Relaxed structures from a DFT study of interstitial O at the Σ3 (111)[1-10] symmetric tilt grain boundary in fluorite NiSi2

They can include metastable forms and reference structures, such as a clean host or a free molecule. Learned potentials proposed many of the starting structures, and made any amorphous part.

A periodic cell (Ni70OSi140), relaxed in r2SCAN with the first 14 atoms held:
211
Lattice="9.5214 -3.2983 0 7.6171 6.5966 0 0 0 32.7343" pbc="T T T"
Si 1.904 0 1.201
Si 5.713 0 1.201
Si 9.521 0 1.201
Si 3.809 3.298 1.201
Si 7.617 3.298 1.201
Si 11.426 3.298 1.201
Si 15.234 3.298 1.201
Si 1.904 0 31.534
Si 5.713 0 31.534
Si 9.521 0 31.534
Si 3.809 3.298 31.534
Si 7.617 3.298 31.534
Si 11.426 3.298 31.534
Si 15.234 3.298 31.534
Ni 3.808 -1.095 2.073
Ni 7.616 -1.1 2.071
Ni 11.426 -1.095 2.08
Ni 5.713 2.199 2.071
Ni 9.523 2.2 2.079
Ni 13.328 2.203 2.08
Ni 7.62 5.498 2.082
Si 9.522 -2.195 2.649
Si 7.618 1.1 2.647
Si 5.712 4.399 2.643
Si 3.81 1.103 2.651
Si 11.427 1.103 2.662
Si 9.526 4.399 2.655
Si 13.328 4.403 2.655
Si 3.809 -1.095 4.302
Si 7.622 -1.109 4.301
Si 11.435 -1.095 4.309
Si 5.723 2.197 4.299
Si 9.531 2.194 4.309
Si 13.33 2.205 4.309
Si 7.63 5.494 4.311
Ni 9.533 -2.199 5.1
Ni 3.823 1.104 5.103
Ni 7.626 1.086 5.088
Ni 11.435 1.101 5.121
Ni 5.718 4.398 5.084
Ni 9.537 4.392 5.113
Ni 13.325 4.409 5.107
Si 1.92 0.001 5.819
Si 5.721 0.005 5.838
Si 9.528 -0.003 5.828
Si 3.822 3.301 5.828
Si 7.62 3.288 5.803
Si 11.437 3.297 5.85
Si 15.234 3.3 5.806
Si 9.532 -2.203 7.404
Si 3.827 1.104 7.408
Si 7.631 1.083 7.395
Si 11.44 1.096 7.426
Si 5.722 4.397 7.389
Si 9.545 4.386 7.418
Si 13.324 4.414 7.412
Ni 7.623 3.276 8.122
Ni 15.222 3.304 8.128
Ni 1.927 -0.002 8.159
Ni 5.727 0.02 8.205
Ni 9.531 -0.011 8.183
Ni 3.834 3.3 8.175
Ni 11.447 3.285 8.221
Si 3.828 -1.099 8.95
Si 7.627 -1.111 8.947
Si 11.446 -1.102 8.934
Si 9.518 2.194 8.944
Si 7.616 5.487 8.875
Si 5.734 2.219 8.989
Si 13.363 2.192 8.991
Si 1.985 0.021 10.515
Si 9.553 -0.007 10.532
Si 3.833 3.311 10.511
Si 7.645 3.294 10.468
Si 15.256 3.316 10.473
Si 5.752 0.039 10.557
Si 11.469 3.29 10.574
Ni 7.727 5.549 11.078
Ni 3.886 -1.098 11.248
Ni 7.646 -1.076 11.243
Ni 11.478 -1.073 11.232
Ni 9.544 2.188 11.24
Ni 13.395 2.182 11.336
Ni 5.725 2.255 11.334
Si 9.57 -2.175 12.02
Si 9.583 4.411 12.027
Si 3.818 1.083 12.065
Si 7.632 1.109 12.06
Si 11.429 1.103 12.06
Si 13.378 4.396 12.061
Si 5.406 4.214 12.464
O 6.839 5.027 12.701
Si 3.759 -1.161 13.692
Si 11.347 -1.16 13.658
Si 7.575 -1.13 13.676
Si 9.464 2.15 13.682
Si 13.259 2.136 13.876
Si 5.628 2.151 13.876
Si 7.486 5.404 14.239
Ni 9.461 -2.241 14.289
Ni 3.724 1.026 14.295
Ni 11.338 1.038 14.291
Ni 7.556 1.057 14.295
Ni 9.469 4.342 14.289
Ni 13.286 4.355 14.294
Ni 5.498 4.261 14.869
Si 5.659 -0.075 15.187
Si 1.883 -0.029 15.194
Si 9.457 -0.046 15.179
Si 11.348 3.264 15.186
Si 13.057 -0.169 15.27
Si 7.638 3.164 15.27
Si 15.145 3.365 15.267
Si 13.265 -0.055 17.616
Si 1.869 -0.035 17.592
Si 5.673 -0.046 17.59
Si 9.473 -0.04 17.581
Si 7.6 3.235 17.622
Si 11.383 3.265 17.587
Si 15.185 3.293 17.619
Ni 5.669 4.356 18.406
Ni 9.481 -2.238 18.467
Ni 3.771 1.06 18.472
Ni 7.574 1.052 18.481
Ni 11.384 1.06 18.463
Ni 9.481 4.357 18.466
Ni 13.282 4.359 18.48
Si 3.765 -1.138 19.048
Si 5.674 2.158 19.043
Si 13.288 2.159 19.04
Si 7.574 5.456 19.028
Si 7.576 -1.138 19.059
Si 11.379 -1.141 19.059
Si 9.484 2.153 19.05
Si 9.485 -2.229 20.697
Si 3.773 1.07 20.701
Si 7.586 1.068 20.707
Si 11.394 1.064 20.696
Si 5.677 4.365 20.661
Si 9.491 4.365 20.696
Si 13.296 4.37 20.706
Ni 3.774 -1.127 21.495
Ni 7.586 -1.131 21.5
Ni 11.392 -1.131 21.497
Ni 5.681 2.177 21.483
Ni 9.493 2.169 21.492
Ni 13.304 2.163 21.48
Ni 7.576 5.461 21.474
Si 1.866 -0.033 22.213
Si 5.681 -0.024 22.214
Si 9.491 -0.029 22.222
Si 3.778 3.269 22.216
Si 7.587 3.27 22.212
Si 11.4 3.268 22.212
Si 15.203 3.265 22.214
Si 3.782 -1.121 23.799
Si 7.593 -1.123 23.802
Si 11.399 -1.122 23.8
Si 5.688 2.181 23.793
Si 9.498 2.176 23.799
Si 13.308 2.173 23.792
Si 7.588 5.472 23.788
Ni 1.873 -0.025 24.558
Ni 5.687 -0.018 24.558
Ni 9.496 -0.021 24.566
Ni 3.783 3.276 24.562
Ni 7.593 3.277 24.559
Ni 11.404 3.275 24.558
Ni 15.209 3.275 24.561
Si 9.494 -2.22 25.329
Si 3.78 1.077 25.325
Si 7.591 1.08 25.328
Si 11.401 1.079 25.329
Si 5.688 4.376 25.328
Si 9.498 4.375 25.326
Si 13.306 4.378 25.325
Si 1.884 -0.016 26.909
Si 5.694 -0.014 26.908
Si 9.503 -0.014 26.913
Si 13.311 -0.014 26.911
Si 7.598 3.284 26.909
Si 11.408 3.283 26.909
Si 15.216 3.283 26.91
Ni 9.503 -2.213 27.632
Ni 3.789 1.085 27.629
Ni 7.599 1.086 27.632
Ni 11.409 1.086 27.633
Ni 5.696 4.384 27.631
Ni 9.504 4.383 27.63
Ni 13.313 4.385 27.629
Si 3.792 -1.113 28.429
Si 7.6 -1.112 28.43
Si 11.409 -1.113 28.43
Si 5.695 2.185 28.429
Si 9.505 2.186 28.43
Si 13.314 2.186 28.43
Si 7.601 5.484 28.43
Si 9.519 -2.199 30.084
Si 3.806 1.1 30.082
Si 7.614 1.099 30.083
Si 11.424 1.1 30.083
Si 5.711 4.398 30.083
Si 9.519 4.398 30.082
Si 13.327 4.398 30.081
Ni 3.807 -1.099 30.657
Ni 7.615 -1.099 30.658
Ni 11.424 -1.098 30.659
Ni 5.711 2.199 30.657
Ni 9.52 2.199 30.658
Ni 13.329 2.2 30.658
Ni 7.616 5.497 30.657

A periodic cell (Ni70OSi140), relaxed in r2SCAN with the first 14 atoms held:
211
Lattice="9.5214 -3.2983 0 7.6171 6.5966 0 0 0 32.7343" pbc="T T T"
Si 1.904 0 1.201
Si 5.713 0 1.201
Si 9.521 0 1.201
Si 3.809 3.298 1.201
Si 7.617 3.298 1.201
Si 11.426 3.298 1.201
Si 15.234 3.298 1.201
Si 1.904 0 31.534
Si 5.713 0 31.534
Si 9.521 0 31.534
Si 3.809 3.298 31.534
Si 7.617 3.298 31.534
Si 11.426 3.298 31.534
Si 15.234 3.298 31.534
Ni 3.809 -1.096 2.077
Ni 7.617 -1.097 2.076
Ni 11.427 -1.097 2.077
Ni 5.714 2.201 2.078
Ni 9.523 2.201 2.077
Ni 13.33 2.201 2.078
Ni 7.617 5.499 2.079
Si 9.522 -2.195 2.652
Si 3.81 1.103 2.654
Si 7.619 1.102 2.653
Si 11.427 1.102 2.656
Si 5.713 4.4 2.654
Si 9.523 4.401 2.651
Si 13.331 4.401 2.651
Si 3.81 -1.096 4.305
Si 7.62 -1.096 4.304
Si 11.431 -1.098 4.305
Si 5.718 2.203 4.307
Si 9.525 2.201 4.305
Si 13.331 2.201 4.306
Si 7.617 5.5 4.307
Ni 9.526 -2.193 5.104
Ni 3.818 1.104 5.107
Ni 7.624 1.102 5.106
Ni 11.428 1.1 5.107
Ni 5.713 4.402 5.11
Ni 9.524 4.401 5.104
Ni 13.333 4.402 5.102
Si 1.91 0.005 5.818
Si 5.721 0.002 5.828
Si 9.525 0.003 5.832
Si 13.333 0.003 5.832
Si 7.62 3.301 5.823
Si 11.43 3.302 5.821
Si 15.238 3.305 5.822
Si 9.529 -2.194 7.405
Si 3.825 1.103 7.409
Si 7.629 1.102 7.41
Si 11.431 1.101 7.409
Si 5.715 4.403 7.411
Si 9.526 4.4 7.405
Si 13.337 4.402 7.404
Ni 1.917 0.007 8.162
Ni 5.733 0.001 8.182
Ni 9.53 0 8.19
Ni 3.812 3.301 8.185
Ni 7.62 3.301 8.17
Ni 11.433 3.302 8.167
Ni 15.241 3.308 8.169
Si 3.821 -1.093 8.929
Si 11.434 -1.1 8.949
Si 5.721 2.202 8.945
Si 9.528 2.206 8.937
Si 13.34 2.208 8.938
Si 7.629 5.505 8.92
Si 7.63 -1.098 8.963
Si 1.921 0.008 10.499
Si 5.741 0.005 10.527
Si 9.532 0.008 10.535
Si 13.337 0.008 10.527
Si 7.625 3.306 10.512
Si 11.437 3.314 10.506
Si 15.242 3.312 10.516
Ni 3.828 -1.087 11.224
Ni 9.53 2.216 11.243
Ni 13.337 2.216 11.245
Ni 7.63 5.51 11.209
Ni 7.64 -1.099 11.289
Ni 11.433 -1.102 11.268
Ni 5.717 2.206 11.255
Si 7.631 1.116 12.049
Si 11.434 1.131 12.03
Si 5.723 4.416 12.028
Si 9.537 4.417 12.025
Si 9.544 -2.2 12.084
Si 3.82 1.101 12.059
Si 13.334 4.41 12.057
Si 11.466 -0.989 13.638
Si 7.615 5.526 13.612
Si 3.878 -1.069 13.665
Si 7.623 -1.053 13.733
Si 9.535 2.237 13.688
Si 13.35 2.226 13.688
Si 5.766 2.265 13.687
Ni 9.471 -2.164 14.331
Ni 11.437 1.12 14.278
Ni 3.94 1.183 14.281
Ni 7.625 1.155 14.278
Ni 9.563 4.447 14.264
Ni 13.367 4.407 14.293
Ni 5.759 4.462 14.259
O 2.001 1.178 14.988
Si 13.436 0.109 15.149
Si 5.755 0.021 15.182
Si 9.468 0.091 15.166
Si 7.634 3.341 15.169
Si 11.45 3.327 15.172
Si 15.235 3.306 15.208
Si 1.642 -0.384 15.496
Si 5.697 -0.042 17.577
Si 9.501 -0.034 17.571
Si 3.798 3.263 17.557
Si 7.61 3.263 17.583
Si 11.408 3.26 17.582
Si 15.213 3.263 17.599
Si 1.867 -0.07 17.769
Ni 3.782 1.056 18.447
Ni 11.415 1.057 18.443
Ni 9.496 -2.228 18.481
Ni 7.597 1.059 18.456
Ni 9.508 4.328 18.514
Ni 5.696 4.356 18.459
Ni 13.312 4.36 18.465
Si 7.592 -1.134 19.05
Si 5.692 2.157 19.03
Si 13.313 2.157 19.035
Si 3.804 -1.153 19.069
Si 11.408 -1.12 19.056
Si 9.506 2.134 19.054
Si 7.587 5.445 19.072
Si 9.504 -2.223 20.71
Si 3.797 1.07 20.686
Si 7.605 1.068 20.689
Si 11.414 1.069 20.682
Si 5.694 4.365 20.692
Si 9.511 4.355 20.733
Si 13.319 4.367 20.697
Ni 3.797 -1.125 21.497
Ni 7.601 -1.127 21.498
Ni 11.416 -1.128 21.491
Ni 5.698 2.168 21.484
Ni 9.511 2.156 21.502
Ni 13.315 2.169 21.487
Ni 7.604 5.469 21.492
Si 1.893 -0.026 22.221
Si 5.701 -0.026 22.22
Si 9.51 -0.034 22.223
Si 3.797 3.271 22.215
Si 7.604 3.265 22.216
Si 11.415 3.268 22.22
Si 15.219 3.269 22.218
Si 3.8 -1.119 23.803
Si 7.607 -1.121 23.803
Si 11.417 -1.121 23.799
Si 5.702 2.176 23.794
Si 9.513 2.172 23.804
Si 13.32 2.177 23.796
Si 7.607 5.476 23.8
Ni 1.892 -0.021 24.565
Ni 5.703 -0.019 24.566
Ni 9.511 -0.025 24.569
Ni 3.799 3.278 24.562
Ni 7.606 3.276 24.559
Ni 11.416 3.278 24.563
Ni 15.222 3.276 24.563
Si 9.509 -2.221 25.333
Si 3.797 1.08 25.33
Si 7.606 1.079 25.33
Si 11.415 1.079 25.329
Si 5.702 4.377 25.329
Si 9.509 4.377 25.329
Si 13.318 4.378 25.33
Si 1.894 -0.014 26.912
Si 5.703 -0.013 26.914
Si 9.512 -0.015 26.915
Si 3.8 3.285 26.912
Si 7.608 3.284 26.91
Si 11.417 3.284 26.912
Si 15.225 3.284 26.912
Ni 9.512 -2.213 27.636
Ni 3.799 1.087 27.633
Ni 7.609 1.087 27.633
Ni 11.418 1.086 27.632
Ni 5.705 4.385 27.632
Ni 9.513 4.384 27.632
Ni 13.321 4.385 27.633
Si 3.8 -1.112 28.431
Si 7.608 -1.111 28.432
Si 11.417 -1.112 28.431
Si 5.704 2.187 28.431
Si 9.514 2.186 28.431
Si 13.322 2.187 28.431
Si 7.609 5.484 28.432
Si 9.52 -2.199 30.085
Si 3.808 1.1 30.084
Si 7.616 1.1 30.085
Si 11.425 1.1 30.084
Si 5.712 4.397 30.084
Si 9.52 4.398 30.083
Si 13.329 4.398 30.084
Ni 3.808 -1.099 30.659
Ni 7.616 -1.099 30.66
Ni 11.425 -1.099 30.659
Ni 5.712 2.199 30.659
Ni 9.521 2.199 30.659
Ni 13.329 2.199 30.658
Ni 7.616 5.497 30.66

A periodic cell (Ni70OSi140), relaxed in r2SCAN with the first 14 atoms held:
211
Lattice="9.5214 -3.2983 0 7.6171 6.5966 0 0 0 32.7343" pbc="T T T"
Si 1.904 0 1.201
Si 5.713 0 1.201
Si 9.521 0 1.201
Si 3.809 3.298 1.201
Si 7.617 3.298 1.201
Si 11.426 3.298 1.201
Si 15.234 3.298 1.201
Si 1.904 0 31.534
Si 5.713 0 31.534
Si 9.521 0 31.534
Si 3.809 3.298 31.534
Si 7.617 3.298 31.534
Si 11.426 3.298 31.534
Si 15.234 3.298 31.534
Ni 3.809 -1.096 2.068
Ni 7.616 -1.096 2.07
Ni 11.423 -1.101 2.07
Ni 5.712 2.201 2.08
Ni 9.52 2.204 2.063
Ni 13.329 2.198 2.068
Ni 7.614 5.501 2.076
Si 3.806 1.102 2.646
Si 7.619 1.103 2.646
Si 11.422 1.1 2.637
Si 9.521 4.403 2.641
Si 13.329 4.399 2.64
Si 9.518 -2.195 2.651
Si 5.711 4.401 2.651
Si 3.81 -1.094 4.294
Si 7.61 -1.101 4.296
Si 11.416 -1.107 4.296
Si 5.713 2.195 4.306
Si 9.518 2.207 4.29
Si 13.326 2.188 4.295
Si 7.607 5.5 4.303
Ni 9.506 -2.195 5.105
Ni 3.803 1.102 5.101
Ni 7.629 1.1 5.096
Ni 11.412 1.092 5.074
Ni 5.706 4.393 5.105
Ni 9.524 4.41 5.083
Ni 13.325 4.386 5.083
Si 1.892 0.008 5.816
Si 5.715 -0.005 5.782
Si 9.523 -0.003 5.835
Si 13.313 0.004 5.813
Si 7.624 3.304 5.803
Si 11.418 3.286 5.795
Si 15.226 3.295 5.823
Si 9.499 -2.198 7.41
Si 3.796 1.101 7.4
Si 7.632 1.1 7.397
Si 11.408 1.085 7.384
Si 5.705 4.392 7.404
Si 9.523 4.41 7.385
Si 13.321 4.379 7.384
Ni 5.722 -0.013 8.103
Ni 7.64 3.312 8.136
Ni 11.411 3.267 8.13
Ni 1.877 0.017 8.164
Ni 9.527 -0.007 8.208
Ni 13.301 0.007 8.16
Ni 15.216 3.287 8.175
Si 3.805 -1.116 8.828
Si 5.722 2.2 8.826
Si 7.611 -1.111 8.928
Si 13.312 2.201 8.947
Si 7.601 5.496 8.94
Si 11.425 -1.1 8.992
Si 9.515 2.199 8.956
Si 1.868 -0.01 10.521
Si 5.734 -0.016 10.454
Si 13.321 0.031 10.52
Si 7.635 3.314 10.505
Si 11.405 3.28 10.497
Si 15.201 3.29 10.538
Si 9.516 0.004 10.567
Ni 3.788 -1.124 11.049
Ni 5.723 2.22 11.045
Ni 7.611 -1.107 11.225
Ni 7.587 5.497 11.249
Ni 11.45 -1.111 11.345
Ni 9.503 2.202 11.277
Ni 13.307 2.215 11.263
Si 3.877 1.056 11.76
Si 9.49 -2.208 12.039
Si 5.686 4.337 12.026
Si 9.552 4.446 12.04
Si 7.534 1.133 12.054
Si 11.405 1.126 12.068
Si 13.257 4.447 12.061
O 4.4 0.751 13.336
Si 7.589 -1.069 13.618
Si 13.278 2.245 13.693
Si 9.468 2.306 13.717
Si 7.525 5.446 13.681
Si 11.293 -1.041 13.751
Ni 9.435 -2.225 14.287
Ni 7.559 1.137 14.31
Ni 11.348 1.143 14.316
Ni 5.592 4.259 14.266
Ni 13.31 4.462 14.321
Ni 9.575 4.574 14.284
Si 3.91 -0.715 14.402
Si 5.418 1.911 14.387
Si 9.434 0.018 15.169
Si 11.4 3.325 15.188
Si 15.174 3.252 15.163
Si 7.626 3.362 15.169
Si 13.17 0.041 15.254
Si 1.79 0.116 15.261
Si 6.041 -0.171 15.526
Ni 3.952 1.011 16.091
Si 1.956 0.002 17.621
Si 9.528 -0.024 17.589
Si 3.818 3.228 17.618
Si 7.646 3.291 17.584
Si 11.447 3.267 17.599
Si 15.241 3.261 17.582
Si 5.722 -0.016 17.779
Ni 9.545 -2.231 18.464
Ni 3.826 1.072 18.54
Ni 7.642 1.097 18.504
Ni 11.442 1.055 18.474
Ni 5.714 4.35 18.46
Ni 9.549 4.395 18.465
Ni 13.345 4.364 18.509
Si 9.551 2.187 19.049
Si 7.619 5.462 19.05
Si 3.822 -1.153 19.13
Si 7.653 -1.13 19.082
Si 11.421 -1.123 19.108
Si 5.75 2.191 19.13
Si 13.343 2.165 19.069
Si 9.539 -2.224 20.703
Si 7.641 1.085 20.731
Si 11.445 1.077 20.709
Si 5.724 4.373 20.702
Si 9.535 4.383 20.705
Si 13.347 4.37 20.736
Si 3.824 1.079 20.757
Ni 3.825 -1.124 21.53
Ni 7.639 -1.121 21.51
Ni 11.435 -1.121 21.52
Ni 5.732 2.179 21.531
Ni 9.546 2.186 21.503
Ni 13.348 2.173 21.515
Ni 7.625 5.473 21.497
Si 1.911 -0.026 22.239
Si 5.735 -0.024 22.246
Si 9.538 -0.014 22.239
Si 3.823 3.28 22.245
Si 7.638 3.28 22.238
Si 11.445 3.274 22.245
Si 15.252 3.276 22.239
Si 3.821 -1.118 23.828
Si 7.633 -1.118 23.817
Si 11.435 -1.117 23.822
Si 5.727 2.183 23.828
Si 9.538 2.185 23.813
Si 13.343 2.18 23.819
Si 7.627 5.479 23.809
Ni 1.91 -0.02 24.58
Ni 5.728 -0.019 24.585
Ni 9.532 -0.012 24.58
Ni 3.817 3.281 24.586
Ni 7.632 3.283 24.58
Ni 11.44 3.279 24.586
Ni 15.246 3.281 24.58
Si 9.53 -2.214 25.344
Si 3.817 1.08 25.343
Si 7.627 1.085 25.346
Si 11.435 1.082 25.349
Si 5.724 4.38 25.344
Si 9.533 4.38 25.346
Si 13.342 4.38 25.346
Si 1.907 -0.012 26.925
Si 5.719 -0.012 26.928
Si 9.525 -0.01 26.926
Si 3.812 3.287 26.929
Si 7.623 3.287 26.926
Si 11.431 3.286 26.929
Si 15.239 3.287 26.926
Ni 9.526 -2.208 27.645
Ni 3.812 1.087 27.643
Ni 7.621 1.09 27.647
Ni 11.429 1.088 27.649
Ni 5.718 4.386 27.644
Ni 9.527 4.387 27.647
Ni 13.335 4.386 27.648
Si 3.812 -1.11 28.44
Si 7.621 -1.109 28.439
Si 11.43 -1.111 28.44
Si 5.715 2.188 28.439
Si 9.524 2.188 28.441
Si 13.334 2.187 28.44
Si 7.621 5.487 28.439
Si 9.523 -2.198 30.092
Si 3.809 1.1 30.091
Si 7.618 1.101 30.093
Si 11.427 1.1 30.094
Si 5.714 4.399 30.092
Si 9.523 4.399 30.093
Si 13.331 4.399 30.093
Ni 3.81 -1.098 30.665
Ni 7.618 -1.099 30.665
Ni 11.426 -1.099 30.665
Ni 5.713 2.2 30.665
Ni 9.522 2.2 30.666
Ni 13.331 2.2 30.665
Ni 7.617 5.498 30.664

A periodic cell (Ni70OSi140), relaxed in r2SCAN with the first 14 atoms held:
211
Lattice="9.5214 -3.2983 0 7.6171 6.5966 0 0 0 32.7343" pbc="T T T"
Si 1.904 0 1.201
Si 5.713 0 1.201
Si 9.521 0 1.201
Si 3.809 3.298 1.201
Si 7.617 3.298 1.201
Si 11.426 3.298 1.201
Si 15.234 3.298 1.201
Si 1.904 0 31.534
Si 5.713 0 31.534
Si 9.521 0 31.534
Si 3.809 3.298 31.534
Si 7.617 3.298 31.534
Si 11.426 3.298 31.534
Si 15.234 3.298 31.534
Ni 3.811 -1.097 2.076
Ni 7.618 -1.098 2.077
Ni 11.427 -1.097 2.078
Ni 5.713 2.202 2.072
Ni 9.523 2.2 2.074
Ni 13.331 2.202 2.076
Ni 7.62 5.5 2.075
Si 7.618 1.103 2.649
Si 5.715 4.402 2.649
Si 9.524 4.4 2.649
Si 9.523 -2.195 2.651
Si 3.811 1.102 2.651
Si 11.428 1.103 2.651
Si 13.332 4.401 2.655
Si 3.816 -1.099 4.303
Si 7.622 -1.096 4.305
Si 11.434 -1.098 4.306
Si 5.718 2.202 4.3
Si 9.531 2.198 4.303
Si 13.339 2.203 4.303
Si 7.627 5.504 4.303
Ni 9.529 -2.191 5.106
Ni 3.819 1.1 5.101
Ni 7.621 1.106 5.098
Ni 11.438 1.101 5.104
Ni 5.726 4.404 5.094
Ni 9.53 4.396 5.096
Ni 13.337 4.401 5.107
Si 1.913 0 5.812
Si 5.722 0.003 5.825
Si 9.527 0.01 5.819
Si 3.824 3.302 5.816
Si 7.625 3.303 5.823
Si 11.433 3.301 5.825
Si 15.243 3.302 5.824
Si 9.533 -2.189 7.407
Si 3.824 1.102 7.403
Si 7.624 1.108 7.402
Si 11.443 1.103 7.407
Si 5.735 4.407 7.398
Si 9.535 4.395 7.4
Si 13.344 4.402 7.41
Ni 1.918 -0.004 8.15
Ni 5.727 0.006 8.177
Ni 9.526 0.021 8.164
Ni 3.843 3.305 8.159
Ni 7.633 3.304 8.172
Ni 11.441 3.299 8.174
Ni 15.252 3.305 8.172
Si 3.823 -1.097 8.932
Si 7.633 -1.092 8.939
Si 11.443 -1.092 8.883
Si 13.35 2.204 8.935
Si 7.635 5.501 8.939
Si 5.739 2.203 8.95
Si 9.534 2.214 8.953
Si 1.925 -0.006 10.494
Si 5.737 0.003 10.523
Si 9.53 0.028 10.508
Si 3.852 3.307 10.501
Si 7.637 3.306 10.525
Si 11.444 3.306 10.522
Si 15.249 3.302 10.518
Ni 11.452 -1.086 11.145
Ni 3.826 -1.096 11.237
Ni 7.639 -1.095 11.245
Ni 13.354 2.204 11.245
Ni 7.637 5.504 11.245
Ni 5.752 2.196 11.27
Ni 9.535 2.229 11.27
Si 9.55 -2.189 11.994
Si 3.829 1.108 12.015
Si 11.444 1.11 12.018
Si 13.344 4.405 12.042
Si 7.657 1.09 12.09
Si 5.734 4.401 12.051
Si 9.536 4.429 12.093
Si 11.468 -1.083 13.464
Si 3.81 -1.106 13.683
Si 7.589 -1.095 13.697
Si 5.728 2.172 13.725
Si 9.523 2.227 13.726
Si 13.327 2.173 13.691
Si 7.609 5.468 13.694
Ni 9.488 -2.22 14.193
Ni 3.784 1.108 14.258
Ni 7.646 1.071 14.332
Ni 11.423 1.064 14.263
Ni 5.709 4.364 14.28
Ni 13.313 4.375 14.269
Ni 9.511 4.453 14.337
Si 15.189 3.261 15.126
Si 5.688 -0.011 15.166
Si 3.801 3.285 15.161
Si 7.622 3.284 15.186
Si 11.414 3.289 15.169
Si 9.789 -0.104 15.342
Si 1.966 0.253 15.339
O 10.386 -1.722 15.863
Si 5.697 -0.015 17.577
Si 3.796 3.276 17.58
Si 7.608 3.268 17.589
Si 11.407 3.271 17.576
Si 15.213 3.273 17.553
Si 1.939 -0.111 17.699
Si 9.454 0.061 17.697
Ni 13.318 4.37 18.449
Ni 9.495 -2.23 18.469
Ni 3.797 1.071 18.473
Ni 7.573 1.095 18.505
Ni 11.414 1.076 18.474
Ni 9.515 4.34 18.506
Ni 5.694 4.379 18.451
Si 7.587 -1.125 19.044
Si 13.316 2.178 19.04
Si 7.595 5.459 19.044
Si 3.814 -1.142 19.07
Si 11.407 -1.129 19.056
Si 5.681 2.19 19.057
Si 9.503 2.173 19.095
Si 9.509 -2.217 20.699
Si 3.802 1.083 20.704
Si 7.598 1.088 20.726
Si 11.418 1.082 20.706
Si 5.698 4.383 20.688
Si 9.515 4.372 20.729
Si 13.323 4.374 20.688
Ni 3.804 -1.116 21.499
Ni 7.608 -1.122 21.491
Ni 11.412 -1.121 21.492
Ni 5.694 2.19 21.507
Ni 9.514 2.172 21.519
Ni 13.319 2.181 21.495
Ni 7.605 5.483 21.49
Si 1.895 -0.019 22.221
Si 5.706 -0.015 22.222
Si 9.511 -0.024 22.229
Si 3.793 3.284 22.225
Si 7.605 3.284 22.224
Si 11.42 3.281 22.228
Si 15.224 3.279 22.221
Si 3.804 -1.112 23.805
Si 7.611 -1.115 23.801
Si 11.417 -1.113 23.801
Si 5.703 2.189 23.809
Si 9.516 2.183 23.816
Si 13.323 2.186 23.802
Si 7.609 5.487 23.8
Ni 1.897 -0.013 24.565
Ni 5.708 -0.012 24.566
Ni 9.513 -0.017 24.573
Ni 3.796 3.287 24.57
Ni 7.609 3.288 24.567
Ni 11.42 3.287 24.571
Ni 15.226 3.285 24.568
Si 9.513 -2.214 25.336
Si 3.8 1.087 25.331
Si 7.609 1.088 25.334
Si 11.415 1.088 25.336
Si 5.702 4.385 25.333
Si 9.513 4.386 25.334
Si 13.323 4.387 25.334
Si 1.897 -0.009 26.914
Si 5.706 -0.009 26.915
Si 9.514 -0.01 26.918
Si 3.8 3.29 26.917
Si 7.61 3.29 26.916
Si 11.419 3.29 26.918
Si 15.227 3.29 26.916
Ni 9.515 -2.209 27.639
Ni 3.802 1.091 27.634
Ni 7.61 1.092 27.636
Ni 11.418 1.092 27.638
Ni 5.706 4.39 27.636
Ni 9.515 4.39 27.636
Ni 13.324 4.391 27.637
Si 3.803 -1.107 28.433
Si 7.611 -1.107 28.434
Si 11.419 -1.107 28.433
Si 5.706 2.191 28.433
Si 9.514 2.191 28.434
Si 13.323 2.191 28.433
Si 7.611 5.488 28.434
Si 9.521 -2.198 30.087
Si 3.808 1.101 30.085
Si 7.616 1.101 30.086
Si 11.425 1.101 30.087
Si 5.712 4.399 30.087
Si 9.521 4.399 30.087
Si 13.329 4.4 30.086
Ni 3.808 -1.098 30.66
Ni 7.617 -1.098 30.661
Ni 11.425 -1.098 30.661
Ni 5.712 2.2 30.66
Ni 9.521 2.201 30.661
Ni 13.329 2.2 30.66
Ni 7.617 5.498 30.661
